Relaxed structures from a DFT study of interstitial H near the interface of SiO2 on Si0.75Ge0.25(110) strained to Si

They can include metastable forms and reference structures, such as a clean host or a free molecule. Learned potentials proposed many of the starting structures, and made any amorphous part.

A periodic cell (Ge24H7O73Si128, charge -1), relaxed in r2SCAN:
232
Lattice="10.8886 0 0 0 11.5491 0 -0.1192 0.8476 31.2664" pbc="T T T"
Si 7.941 2.172 0.618
Si 1.521 4.115 0.558
Si 2.867 6.064 0.64
Si 7.98 6.098 0.621
Si 1.463 7.926 0.629
Si 8.133 9.937 0.649
Si 1.53 0.357 0.653
Si 2.739 9.901 0.693
Si 6.667 0.204 0.812
Si 2.932 2.236 0.789
Si 6.703 4.152 0.838
Si 6.732 8.064 0.817
Si 9.507 2.214 2.445
Si 0.013 0.311 2.51
Si 0.027 4.136 2.459
Si 9.509 6.046 2.458
Si 9.532 9.938 2.549
Ge 0.026 7.976 2.557
Si 4.051 6.075 2.677
Si 4.018 9.916 2.676
Si 5.393 0.251 2.761
Si 4.094 2.193 2.788
Ge 5.425 4.148 2.81
Ge 5.435 8.013 2.787
Si 1.252 0.278 4.538
Si 8.174 2.205 4.455
Si 1.308 4.17 4.479
Si 8.221 6.059 4.49
Si 6.804 0.295 4.609
Ge 2.635 2.205 4.629
Si 2.688 6.064 4.574
Si 1.313 7.958 4.593
Ge 2.666 9.913 4.618
Ge 8.209 9.915 4.563
Si 6.876 4.146 4.657
Si 6.845 7.961 4.672
Si -0.022 0.252 6.504
Ge 9.482 2.178 6.469
Ge 0.001 4.157 6.486
Si 5.482 4.153 6.548
Si 4.093 6.053 6.486
Si 9.517 6.096 6.459
Si -0.007 7.99 6.539
Si 5.472 0.264 6.55
Ge 4.088 2.215 6.582
Si 5.448 7.981 6.565
Si 4.093 9.907 6.553
Si 9.525 9.897 6.555
Ge 8.138 6.067 8.416
Ge 1.355 0.272 8.468
Si 6.802 0.27 8.482
Si 2.715 2.225 8.526
Si 8.139 2.195 8.458
Si 1.347 4.111 8.476
Si 6.785 4.107 8.486
Ge 2.729 6.056 8.459
Si 1.348 8.002 8.471
Si 6.761 8.01 8.519
Si 2.75 9.88 8.494
Si 8.16 9.902 8.481
Si 9.496 2.189 10.389
Si -0.002 4.088 10.406
Si 4.084 6.087 10.42
Ge 9.551 6.064 10.397
Si 0.027 8.021 10.428
Si 9.52 9.902 10.406
Si -0.025 11.821 10.434
Ge 5.418 11.816 10.441
Si 4.021 2.203 10.463
Ge 5.427 4.127 10.454
Si 5.441 7.988 10.474
Si 4.045 9.864 10.465
Si 8.139 2.191 12.319
Ge 2.684 6.064 12.345
Si 2.687 2.186 12.394
Si 1.325 4.1 12.352
Si 6.787 4.093 12.412
Ge 8.143 6.052 12.388
Si 1.313 8.02 12.407
Si 6.75 7.991 12.435
Si 2.716 9.899 12.416
Ge 8.17 9.898 12.385
Si 1.35 11.804 12.357
Si 6.781 11.833 12.403
Si 4.059 2.167 14.309
Ge 9.524 2.213 14.254
Si 0.014 4.147 14.3
Si 5.428 4.069 14.331
Ge 4.101 6.064 14.329
Si 9.534 6.06 14.316
Ge 0.021 11.777 14.347
Si 5.425 11.822 14.329
Si -0.023 7.979 14.359
Si 5.431 8.029 14.395
Si 4.035 9.916 14.393
Si 9.488 9.863 14.38
Si 1.455 4.091 16.164
Ge 8.084 6.047 16.211
Si 2.777 2.158 16.268
Ge 8.206 2.189 16.275
Si 6.741 4.086 16.269
Si 2.724 6.03 16.261
Si 8.083 9.903 16.273
Si 1.349 11.839 16.341
Si 6.759 11.823 16.266
Ge 1.301 7.969 16.375
Si 6.695 8.013 16.391
Si 2.714 9.917 16.384
Si 0.193 4.186 18.088
Si 9.517 5.928 18.076
Si 4.114 2.17 18.22
Si 9.665 2.318 18.192
Si 5.437 4.102 18.237
Si 4.029 5.985 18.197
Si 9.395 9.959 18.201
Si 5.462 11.791 18.231
Si 10.659 7.966 18.27
Si -0.042 11.799 18.27
Si 5.292 7.933 18.368
Si 4.01 9.966 18.389
H 3.189 2.163 19.394
O 8.619 2.74 19.395
O 8.602 5.487 19.381
O 1.051 4.326 19.505
O 3.087 5.997 19.545
O 6.378 4.101 19.596
O 8.511 10.093 19.591
O 0.861 11.572 19.625
O 6.441 11.733 19.555
O 6.099 7.642 19.792
O 3.132 10.267 19.762
Si 7.954 4.113 19.957
Si 1.922 5.335 20.441
Si 7.401 10.838 20.505
Si 0.281 7.916 20.552
Si 1.779 10.644 20.591
O 1.013 6.538 21.023
O 1.085 9.247 21.006
H 9.847 7.954 21.202
Si 6.077 8.15 21.331
O 6.587 9.689 21.298
O 8.238 4.098 21.517
O 8.053 11.843 21.58
O 2.55 4.521 21.668
O 1.971 11.47 21.947
O 4.579 8.145 21.963
O 6.968 7.168 22.28
O 3.108 2.105 22.572
O 4.985 3.959 22.6
Si 3.385 3.687 22.749
Si 8.727 4.575 22.966
O 9.175 6.139 22.997
Si 7.701 0.786 23.088
O 6.608 1.971 23.072
Si 2.107 0.981 23.163
O 9.985 3.699 23.439
Si 8.088 7.254 23.477
O 0.731 1.686 23.645
Si 4.39 8.306 23.575
O 8.372 8.847 23.632
Si 6.096 3.384 23.651
O 9.058 1.258 23.796
O 7.39 4.336 23.867
O 3.157 9.268 23.928
O 7.042 11.132 23.898
Si 10.231 2.281 24.194
O 4.066 6.845 24.213
O 5.776 8.892 24.161
O 2.942 4.051 24.27
O 2.727 11.771 24.448
Si 7.184 9.642 24.469
O 0.789 10.132 24.83
O 7.838 6.828 25.04
Si 2.396 10.264 24.966
O 5.332 3.267 25.081
H 0.305 9.335 25.056
Si 3.881 3.803 25.58
O 10.152 2.555 25.793
Si 3.612 6.712 25.772
O 2.013 6.977 25.897
O 7.509 9.667 26.024
O 10.306 7.217 26.137
O 9.13 4.915 26.32
O 3.995 5.238 26.326
Si 8.837 6.508 26.282
O 3.215 2.694 26.527
O 2.892 9.997 26.479
O 4.414 7.849 26.572
H 6.821 12.161 26.637
Si 9.485 3.467 26.955
Si 0.812 7.098 26.971
O 5.357 10.325 27.083
Si 6.963 10.788 27.15
Si 4.159 9.317 27.243
H 8.642 11.081 27.263
O 8.132 2.854 27.605
O 8.155 7.047 27.635
O 1.333 1.354 27.846
O 0.848 5.83 27.949
O 1.04 8.377 27.912
Si 2.618 2.309 27.969
O 10.482 3.625 28.222
O 9.687 9.454 28.641
O 2.18 3.688 28.716
O 9.816 12.176 28.696
Si 0.79 4.504 28.843
O 3.905 8.937 28.811
O 7.183 10.611 28.802
O 3.723 1.527 28.859
O 7.355 4.982 28.926
Si 8.82 10.842 28.871
Si 7.458 3.385 28.977
Si 7.443 6.58 28.995
Si 0.483 12.195 29.036
O 5.944 2.85 29.08
O 5.95 7.193 29.108
Si 0.327 9.254 29.063
O 1.075 10.688 29.19
Si 4.761 8.024 29.833
Si 4.798 2.095 29.916
O 8.324 2.963 30.297
O 8.353 6.977 30.293
O 0.713 1.431 30.444
O 0.546 4.87 30.403
O 0.463 8.547 30.521
O 3.745 6.99 30.583
O 8.939 10.874 30.595
O 5.483 0.937 30.807
H 3.558 10.776 30.817
O 4.009 3.105 30.912
O 5.433 8.985 30.94
H 5.591 5.058 31.005

A periodic cell (Ge24H7O73Si128, charge -1), relaxed in r2SCAN:
232
Lattice="10.8886 0 0 0 11.5491 0 -0.1192 0.8476 31.2664" pbc="T T T"
Si 1.469 0.283 0.342
Si 1.504 4.062 0.539
Si 7.929 2.14 0.638
Si 7.953 6.054 0.644
Si 1.46 7.852 0.629
Si 2.694 9.849 0.624
Si 2.87 2.147 0.721
Si 2.856 5.999 0.689
Si 6.673 4.109 0.836
Si 6.628 0.19 0.854
Si 6.679 7.993 0.88
Si 8.037 9.882 0.87
Si 0.026 0.271 2.374
Si 9.499 2.161 2.444
Si 0.01 4.09 2.449
Si 9.491 5.998 2.462
Ge 0.002 7.931 2.55
Si 3.939 9.881 2.646
Si 9.538 9.914 2.641
Si 4.012 6.004 2.722
Si 5.321 0.211 2.771
Si 4.004 2.134 2.757
Ge 5.375 4.074 2.798
Ge 5.343 7.967 2.806
Si 8.152 2.159 4.448
Si 1.208 0.243 4.469
Si 1.267 4.128 4.484
Si 8.178 6.016 4.479
Si 6.764 0.262 4.605
Ge 2.591 2.164 4.628
Si 6.84 4.091 4.64
Si 2.644 6.016 4.602
Si 1.283 7.92 4.591
Ge 2.624 9.884 4.609
Ge 8.173 9.882 4.608
Si 6.806 7.925 4.66
Si 5.441 0.235 6.549
Si 10.84 0.22 6.465
Ge 9.45 2.14 6.467
Si 5.456 4.117 6.54
Ge 10.848 4.124 6.485
Si 4.068 6.019 6.495
Si 9.477 6.064 6.451
Si 10.847 7.955 6.534
Si 4.061 9.878 6.54
Ge 4.056 2.182 6.574
Si 5.418 7.951 6.56
Si 9.498 9.868 6.58
Ge 1.329 0.248 8.44
Ge 8.108 6.043 8.411
Si 6.775 0.246 8.48
Si 2.688 2.201 8.519
Si 8.113 2.168 8.457
Si 1.319 4.087 8.471
Si 6.76 4.081 8.48
Ge 2.705 6.03 8.466
Si 1.323 7.975 8.463
Si 6.733 7.989 8.517
Si 2.724 9.855 8.484
Si 8.134 9.88 8.496
Si 9.478 2.172 10.384
Si -0.023 4.072 10.404
Ge 9.53 6.047 10.388
Si 4.065 6.07 10.423
Si 0.008 8.003 10.423
Si 9.503 9.886 10.41
Ge 5.394 11.8 10.438
Si 10.847 11.805 10.419
Si 3.998 2.187 10.457
Ge 5.407 4.109 10.451
Si 5.418 7.973 10.474
Si 4.021 9.848 10.458
Si 8.126 2.182 12.316
Si 1.309 4.092 12.35
Si 1.335 11.796 12.348
Si 2.671 2.179 12.391
Si 6.773 4.084 12.409
Ge 8.127 6.044 12.378
Ge 2.671 6.054 12.35
Si 1.299 8.01 12.401
Si 6.734 7.983 12.433
Si 2.7 9.89 12.412
Ge 8.155 9.89 12.385
Si 6.766 11.825 12.395
Ge 9.514 2.213 14.249
Si 4.049 2.168 14.304
Si 0.004 4.148 14.3
Si 5.422 4.068 14.335
Ge 4.094 6.062 14.332
Si 9.523 6.059 14.303
Ge 0.011 11.777 14.343
Si 5.413 11.822 14.321
Si -0.032 7.976 14.353
Si 5.422 8.029 14.399
Si 4.025 9.916 14.387
Si 9.48 9.861 14.374
Si 1.451 4.1 16.165
Ge 8.079 6.056 16.198
Si 2.774 2.168 16.266
Ge 8.2 2.196 16.271
Si 6.736 4.094 16.276
Si 2.727 6.035 16.27
Si 8.078 9.909 16.263
Si 1.345 11.849 16.338
Si 6.754 11.828 16.252
Ge 1.303 7.973 16.366
Si 6.688 8.02 16.399
Si 2.708 9.925 16.38
Si 0.193 4.202 18.091
Si 9.521 5.95 18.055
Si 4.112 2.184 18.219
Si 9.663 2.334 18.185
Si 4.029 5.998 18.214
Si 9.408 9.973 18.175
Si 5.457 11.804 18.213
Si 5.44 4.116 18.254
Si 10.669 7.983 18.261
Si -0.039 11.819 18.27
Si 5.284 7.954 18.385
Si 4.001 9.986 18.386
O 8.579 5.521 19.344
H 3.187 2.166 19.392
O 8.611 2.763 19.381
O 1.046 4.346 19.512
O 6.447 11.75 19.529
O 6.38 4.116 19.619
O 3.089 6.008 19.564
O 8.517 10.099 19.56
O 0.854 11.601 19.636
O 6.075 7.689 19.825
O 3.13 10.303 19.762
Si 7.964 4.144 19.945
Si 1.911 5.357 20.452
Si 0.279 7.948 20.549
Si 7.428 10.872 20.468
Si 1.78 10.676 20.598
O 1 6.565 21.021
O 1.09 9.275 21.006
H 9.841 7.995 21.186
O 6.635 9.743 21.308
Si 6.084 8.221 21.353
O 8.324 4.156 21.49
O 8.105 11.899 21.509
O 2.525 4.554 21.696
O 4.6 8.287 22.009
O 1.982 11.499 21.959
O 6.956 7.241 22.321
O 3.135 2.142 22.564
O 4.991 4.025 22.567
Si 3.398 3.727 22.753
Si 8.771 4.65 22.946
Si 7.74 0.87 23
O 6.652 2.057 22.964
O 9.19 6.22 23
Si 2.136 1.021 23.167
O 10.026 3.781 23.449
Si 8.094 7.316 23.501
O 0.763 1.738 23.645
Si 6.131 3.45 23.585
Si 4.413 8.412 23.622
O 9.091 1.331 23.721
O 8.381 8.912 23.654
O 7.413 4.411 23.812
O 7.061 11.23 23.822
O 3.152 9.328 23.997
Si 10.258 2.342 24.17
O 4.122 6.922 24.205
O 5.786 9.021 24.248
O 2.995 4.074 24.289
Si 7.219 9.763 24.439
O 2.77 11.829 24.457
O 5.407 3.293 25.029
O 0.81 10.088 24.966
Si 2.401 10.341 25.024
O 7.825 6.879 25.054
Si 3.977 3.84 25.576
Si 3.632 6.733 25.745
O 10.131 2.563 25.771
H 0.37 10.399 25.786
O 2.026 6.918 25.855
O 7.597 9.93 25.999
O 10.293 7.143 26.131
O 9.042 4.889 26.315
O 4.11 5.289 26.291
Si 8.813 6.491 26.29
O 2.921 10.108 26.543
O 3.385 2.757 26.578
O 4.375 7.897 26.569
H 6.779 12.256 26.636
Si 9.472 3.462 26.949
Si 0.817 7.058 26.919
Si 6.818 10.867 27.092
O 5.337 10.29 27.245
Si 4.089 9.305 27.313
H 0.266 11.102 27.264
O 8.147 2.807 27.623
O 8.131 7.046 27.643
O 1.431 1.409 27.658
O 1.045 8.348 27.847
O 0.877 5.813 27.929
Si 2.679 2.337 27.966
O 10.491 3.628 28.188
O 7.481 10.749 28.555
Si 0.523 11.927 28.567
O 2.213 3.7 28.724
Si 0.805 4.487 28.826
O 9.73 9.42 28.77
O 9.757 12.092 28.756
O 3.748 1.508 28.864
O 7.403 4.948 28.935
O 3.855 8.868 28.859
Si 7.482 3.348 28.996
Si 7.424 6.547 28.999
O 5.962 2.83 29.091
O 5.907 7.118 29.081
Si 0.413 9.167 29.078
Si 8.951 10.779 29.196
O 1.183 10.565 29.311
Si 4.819 2.065 29.925
Si 4.759 7.963 29.857
O 0.802 1.312 30.101
O 8.328 2.917 30.323
O 8.296 6.987 30.308
O 0.53 4.86 30.382
O 0.52 8.376 30.498
O 3.779 6.953 30.666
O 5.522 0.889 30.787
H 3.605 10.641 30.833
O 8.863 10.759 30.808
O 4.038 3.062 30.938
O 5.514 8.963 30.876
H 5.589 5.02 30.98

A periodic cell (Ge24H7O73Si128, charge -1), relaxed in r2SCAN:
232
Lattice="10.8886 0 0 0 11.5491 0 -0.1192 0.8476 31.2664" pbc="T T T"
Si 1.509 0.312 0.632
Si 7.93 2.196 0.618
Si 1.463 4.066 0.578
Si 1.445 7.899 0.628
Si 2.795 6.005 0.695
Si 8.034 5.989 0.66
Si 6.734 7.951 0.708
Si 2.737 9.866 0.697
Si 8.042 9.903 0.723
Si 6.656 0.228 0.804
Si 2.891 2.203 0.805
Si 6.655 4.132 0.89
Si 10.866 0.278 2.489
Si 9.476 2.187 2.455
Si -0.009 4.099 2.483
Si 9.488 6.013 2.523
Ge -0.003 7.948 2.555
Si 9.494 9.902 2.576
Si 5.364 0.232 2.746
Si 4.023 6.052 2.701
Ge 5.455 7.964 2.724
Si 4.026 9.87 2.669
Si 4.046 2.156 2.808
Ge 5.368 4.109 2.84
Si 1.226 0.237 4.522
Si 8.145 2.177 4.46
Si 1.29 4.142 4.487
Si 8.192 6.03 4.526
Si 6.775 0.271 4.601
Ge 2.597 2.167 4.647
Si 2.661 6.043 4.59
Si 1.292 7.939 4.591
Ge 2.66 9.882 4.607
Ge 8.174 9.886 4.583
Si 6.844 4.116 4.668
Si 6.812 7.93 4.656
Si 5.45 0.241 6.547
Si 10.845 0.223 6.495
Ge 9.463 2.153 6.467
Ge -0.02 4.134 6.489
Si 4.07 6.031 6.495
Si 9.497 6.072 6.479
Si 10.859 7.969 6.538
Ge 4.064 2.188 6.588
Si 5.456 4.128 6.558
Si 5.425 7.959 6.556
Si 4.072 9.884 6.552
Si 9.5 9.873 6.564
Ge 8.118 6.048 8.427
Ge 1.335 0.252 8.461
Si 6.785 0.252 8.476
Si 2.695 2.204 8.53
Si 8.123 2.175 8.456
Si 1.329 4.091 8.476
Si 6.767 4.087 8.49
Ge 2.71 6.037 8.465
Si 1.331 7.984 8.468
Si 6.74 7.991 8.512
Si 2.731 9.861 8.492
Si 8.138 9.883 8.485
Si 9.482 2.174 10.385
Si -0.018 4.073 10.404
Ge 9.536 6.049 10.399
Si 4.071 6.072 10.421
Si 0.012 8.006 10.424
Si 9.506 9.887 10.402
Si -0.041 11.807 10.429
Ge 5.402 11.802 10.435
Si 4.006 2.188 10.463
Ge 5.412 4.111 10.457
Si 5.424 7.974 10.47
Si 4.03 9.851 10.461
Si 8.129 2.18 12.315
Si 1.313 4.09 12.347
Ge 2.673 6.053 12.346
Si 2.675 2.175 12.393
Si 6.777 4.083 12.413
Ge 8.131 6.042 12.385
Si 1.303 8.008 12.4
Si 6.739 7.981 12.429
Si 2.704 9.889 12.412
Ge 8.159 9.887 12.377
Si 1.338 11.794 12.352
Si 6.771 11.822 12.392
Ge 9.516 2.207 14.247
Si 4.052 2.161 14.303
Si 0.005 4.142 14.293
Si 5.423 4.062 14.333
Ge 4.096 6.056 14.325
Si 9.526 6.054 14.307
Ge 0.014 11.771 14.344
Si 5.415 11.815 14.315
Si -0.029 7.971 14.351
Si 5.422 8.024 14.39
Si 4.027 9.91 14.386
Si 9.483 9.855 14.366
Si 1.455 4.09 16.151
Ge 8.074 6.048 16.198
Si 6.752 11.818 16.246
Si 2.776 2.158 16.264
Ge 8.197 2.185 16.265
Si 6.736 4.084 16.273
Si 2.729 6.025 16.261
Si 8.077 9.899 16.253
Si 1.349 11.839 16.336
Ge 1.307 7.963 16.36
Si 6.686 8.012 16.387
Si 2.711 9.915 16.38
Si 0.184 4.187 18.066
Si 9.516 5.935 18.051
Si 4.113 2.174 18.217
Si 9.66 2.318 18.175
Si 5.443 4.105 18.25
Si 4.031 5.986 18.203
Si 10.67 7.965 18.25
Si 9.41 9.956 18.161
Si 5.455 11.792 18.207
Si -0.04 11.803 18.262
Si 5.288 7.94 18.372
Si 4.001 9.972 18.388
H 3.19 2.155 19.392
O 8.616 2.749 19.377
O 8.594 5.504 19.353
O 1.039 4.332 19.484
O 3.085 5.996 19.55
O 8.518 10.078 19.546
O 6.452 11.738 19.518
O 6.386 4.107 19.611
O 0.848 11.576 19.63
O 6.102 7.664 19.798
O 3.129 10.287 19.765
Si 7.968 4.127 19.945
Si 1.905 5.334 20.427
Si 0.278 7.922 20.536
Si 7.431 10.854 20.452
Si 1.772 10.652 20.593
O 1 6.54 21.011
O 1.087 9.248 21.002
H 9.841 7.968 21.179
Si 6.109 8.19 21.327
O 6.633 9.722 21.285
O 8.312 4.126 21.493
O 8.116 11.882 21.488
O 2.514 4.503 21.653
O 4.623 8.218 21.986
O 1.955 11.474 21.959
O 6.997 7.225 22.293
O 4.974 3.981 22.537
O 3.113 2.102 22.587
Si 3.38 3.692 22.725
O 6.649 2.031 22.947
Si 7.73 0.839 22.979
Si 8.754 4.616 22.954
O 9.202 6.179 22.991
Si 2.099 0.985 23.175
O 9.991 3.729 23.464
Si 8.117 7.289 23.49
Si 6.11 3.418 23.567
Si 4.441 8.341 23.598
O 9.067 1.275 23.74
O 0.734 1.705 23.666
O 8.413 8.891 23.651
O 7.382 4.39 23.806
O 7.024 11.182 23.752
O 3.189 9.274 23.962
Si 10.223 2.297 24.197
O 2.968 4.082 24.247
O 4.134 6.862 24.196
O 5.812 8.954 24.219
Si 7.222 9.735 24.404
O 2.713 11.769 24.464
O 0.805 10.094 24.871
O 5.36 3.243 24.998
O 7.852 6.858 25.037
H 0.351 9.266 25.043
Si 2.408 10.261 24.988
Si 3.933 3.805 25.533
Si 3.662 6.692 25.747
O 10.091 2.517 25.797
O 2.06 6.932 25.879
O 7.562 9.965 25.963
O 10.347 7.166 26.052
O 9.141 4.902 26.274
O 4.077 5.228 26.289
Si 8.852 6.499 26.284
H 6.522 12.25 26.43
O 3.272 2.699 26.48
O 4.44 7.851 26.541
O 2.93 10.014 26.502
Si 0.826 7.052 26.919
Si 9.456 3.471 26.958
Si 6.741 10.921 27.005
Si 4.096 9.23 27.316
O 5.34 10.225 27.336
O 8.109 2.896 27.646
O 8.238 7.107 27.61
O 1.43 1.344 27.788
O 1.029 8.362 27.83
Si 2.687 2.339 27.93
O 0.849 5.824 27.941
O 10.512 3.594 28.184
O 7.535 11.046 28.398
O 9.736 9.517 28.643
O 9.923 12.101 28.554
O 2.202 3.696 28.673
O 3.805 1.58 28.817
Si 0.795 4.488 28.824
O 7.464 5.151 28.842
O 3.787 8.767 28.835
Si 7.461 3.587 28.987
Si 0.393 9.232 29.017
Si 0.594 12.164 28.957
O 5.935 3.039 29.125
O 5.787 6.906 29.129
Si 7.499 6.861 29.078
O 1.17 10.654 29.115
Si 8.972 10.881 29.059
H 7.509 8.361 29.416
Si 4.689 7.831 29.833
Si 4.835 2.18 29.908
O 8.308 3.059 30.305
O 0.724 1.362 30.392
O 0.556 4.822 30.388
O 8.547 6.634 30.442
O 0.496 8.546 30.478
O 3.634 6.874 30.625
O 5.542 0.984 30.74
O 8.895 10.94 30.672
H 3.559 10.749 30.821
O 3.972 3.088 30.938
O 5.366 8.854 30.903
H 5.584 5.051 31.025

A periodic cell (Ge24H7O73Si128, net moment 1 μB), relaxed in r2SCAN:
232
Lattice="10.8886 0 0 0 11.5491 0 -0.1192 0.8476 31.2664" pbc="T T T"
Si 1.505 0.312 0.617
Si 7.935 2.189 0.609
Si 1.457 4.062 0.565
Si 1.442 7.898 0.619
Si 2.798 5.996 0.688
Si 8.044 5.98 0.653
Si 6.732 7.952 0.686
Si 2.739 9.861 0.686
Si 8.049 9.903 0.71
Si 6.646 0.227 0.799
Si 2.894 2.198 0.795
Si 6.65 4.132 0.88
Si 10.87 0.273 2.481
Si 9.472 2.188 2.45
Si -0.005 4.093 2.475
Si 9.486 6.014 2.523
Ge 0.002 7.942 2.552
Si 9.49 9.903 2.57
Si 5.364 0.225 2.745
Si 4.023 6.057 2.695
Ge 5.468 7.958 2.715
Si 4.02 9.869 2.661
Si 4.039 2.159 2.803
Ge 5.375 4.101 2.834
Si 1.224 0.237 4.515
Si 8.147 2.171 4.454
Si 1.289 4.145 4.48
Si 8.196 6.026 4.524
Si 6.771 0.272 4.6
Ge 2.6 2.16 4.648
Si 2.669 6.037 4.587
Si 1.29 7.94 4.588
Ge 2.667 9.873 4.607
Ge 8.178 9.88 4.579
Si 6.841 4.118 4.67
Si 6.809 7.933 4.656
Si 5.453 0.235 6.548
Si 10.85 0.215 6.493
Ge 9.462 2.155 6.462
Ge -0.016 4.127 6.486
Si 4.068 6.032 6.498
Si 9.496 6.074 6.478
Si -0.025 7.962 6.539
Ge 4.063 2.188 6.59
Si 5.458 4.124 6.56
Si 5.427 7.953 6.559
Si 4.071 9.885 6.555
Si 9.5 9.873 6.562
Ge 8.123 6.042 8.429
Ge 1.332 0.254 8.463
Si 6.785 0.252 8.478
Si 2.697 2.199 8.533
Si 8.128 2.17 8.457
Si 1.327 4.093 8.478
Si 6.768 4.087 8.492
Ge 2.712 6.033 8.469
Si 1.328 7.985 8.473
Si 6.741 7.992 8.515
Si 2.732 9.857 8.496
Si 8.143 9.878 8.487
Si 9.482 2.175 10.389
Si -0.016 4.069 10.408
Ge 9.536 6.05 10.405
Si 4.07 6.072 10.426
Si 0.013 8.003 10.431
Si 9.505 9.887 10.408
Si -0.039 11.803 10.435
Ge 5.405 11.798 10.438
Si 4.006 2.188 10.467
Ge 5.415 4.106 10.461
Si 5.427 7.97 10.473
Si 4.029 9.852 10.465
Si 8.131 2.179 12.32
Si 2.676 2.173 12.398
Si 1.314 4.09 12.35
Si 6.777 4.083 12.418
Ge 2.676 6.05 12.351
Ge 8.132 6.04 12.39
Si 1.304 8.008 12.406
Si 6.738 7.982 12.434
Si 2.705 9.886 12.418
Ge 8.159 9.885 12.383
Si 1.338 11.794 12.358
Si 6.771 11.824 12.398
Si 4.052 2.161 14.309
Ge 9.515 2.208 14.253
Si 0.006 4.141 14.297
Si 5.423 4.061 14.339
Ge 4.097 6.056 14.331
Si 9.525 6.055 14.312
Si 5.415 11.814 14.32
Si -0.028 7.969 14.356
Si 5.423 8.023 14.395
Si 4.026 9.911 14.392
Si 9.483 9.856 14.372
Ge 0.014 11.771 14.35
Si 1.454 4.09 16.155
Ge 8.073 6.047 16.199
Si 6.752 11.818 16.25
Si 2.776 2.158 16.269
Ge 8.197 2.184 16.271
Si 6.734 4.084 16.279
Si 2.728 6.025 16.264
Si 8.077 9.899 16.256
Si 1.349 11.84 16.341
Ge 1.306 7.964 16.367
Si 6.687 8.013 16.391
Si 2.711 9.915 16.384
Si 0.183 4.188 18.07
Si 9.515 5.938 18.053
Si 4.112 2.174 18.223
Si 9.659 2.319 18.182
Si 4.029 5.988 18.208
Si 9.41 9.956 18.166
Si 5.454 11.793 18.212
Si 5.44 4.106 18.258
Si 10.669 7.966 18.256
Si -0.042 11.803 18.269
Si 5.289 7.941 18.377
Si 4.001 9.972 18.394
O 8.587 5.507 19.348
H 3.182 2.153 19.393
O 8.611 2.752 19.377
O 1.039 4.334 19.484
O 3.076 6.005 19.547
O 8.515 10.076 19.547
O 6.454 11.74 19.516
O 6.383 4.11 19.616
O 0.849 11.576 19.631
O 6.104 7.666 19.799
O 3.126 10.285 19.765
Si 7.966 4.131 19.949
Si 1.904 5.337 20.43
Si 0.276 7.924 20.544
Si 7.43 10.855 20.456
Si 1.772 10.653 20.599
O 0.996 6.539 21.015
O 1.086 9.249 21.006
H 9.835 7.97 21.178
Si 6.107 8.193 21.33
O 6.63 9.726 21.287
O 8.321 4.135 21.493
O 8.117 11.885 21.487
O 2.52 4.504 21.649
O 4.619 8.22 21.983
O 1.958 11.478 21.96
O 6.994 7.229 22.297
O 4.979 3.988 22.537
O 3.121 2.104 22.585
Si 3.386 3.694 22.723
O 6.654 2.038 22.945
Si 7.734 0.846 22.979
Si 8.758 4.624 22.956
O 9.203 6.189 22.998
Si 2.105 0.991 23.175
O 9.997 3.739 23.464
Si 8.113 7.295 23.495
Si 6.114 3.424 23.566
Si 4.436 8.346 23.595
O 9.073 1.282 23.734
O 0.741 1.714 23.663
O 8.408 8.896 23.657
O 7.387 4.396 23.807
O 7.028 11.191 23.756
O 3.181 9.274 23.96
Si 10.229 2.304 24.191
O 2.971 4.085 24.244
O 4.134 6.866 24.195
O 5.805 8.964 24.217
Si 7.216 9.742 24.405
O 2.716 11.774 24.465
O 0.799 10.103 24.871
O 5.365 3.251 24.998
O 7.844 6.863 25.043
H 0.349 9.265 24.996
Si 2.403 10.266 24.983
Si 3.937 3.81 25.529
Si 3.659 6.695 25.743
O 10.094 2.523 25.793
O 2.057 6.936 25.874
O 7.548 9.968 25.967
O 10.34 7.169 26.057
O 9.133 4.908 26.283
O 4.073 5.232 26.29
Si 8.845 6.505 26.285
H 6.504 12.253 26.436
O 3.278 2.702 26.478
O 4.436 7.852 26.543
O 2.924 10.019 26.5
Si 0.824 7.052 26.913
Si 9.457 3.472 26.95
Si 6.727 10.924 27.007
Si 4.087 9.232 27.312
O 5.333 10.224 27.356
O 8.111 2.894 27.643
O 8.231 7.112 27.616
O 1.434 1.339 27.781
O 1.024 8.36 27.831
Si 2.688 2.338 27.921
O 0.854 5.823 27.939
O 10.51 3.591 28.181
O 7.528 11.049 28.4
O 9.924 12.101 28.54
O 2.201 3.688 28.677
O 9.727 9.514 28.654
O 3.802 1.576 28.815
Si 0.796 4.485 28.813
O 3.773 8.763 28.832
O 7.46 5.148 28.855
Si 0.594 12.161 28.945
Si 7.464 3.583 28.98
Si 0.387 9.229 29.012
Si 8.968 10.887 29.048
O 5.942 3.03 29.13
O 5.786 6.907 29.128
Si 7.497 6.856 29.077
O 1.164 10.651 29.122
H 7.503 8.355 29.448
Si 4.681 7.83 29.82
Si 4.835 2.174 29.9
O 8.314 3.058 30.303
O 0.72 1.359 30.384
O 0.554 4.818 30.382
O 8.558 6.631 30.441
O 0.494 8.539 30.477
O 3.632 6.869 30.621
O 5.534 0.975 30.739
O 8.895 10.963 30.666
H 3.563 10.755 30.812
O 3.98 3.084 30.938
O 5.353 8.848 30.902
H 5.577 5.041 31.016
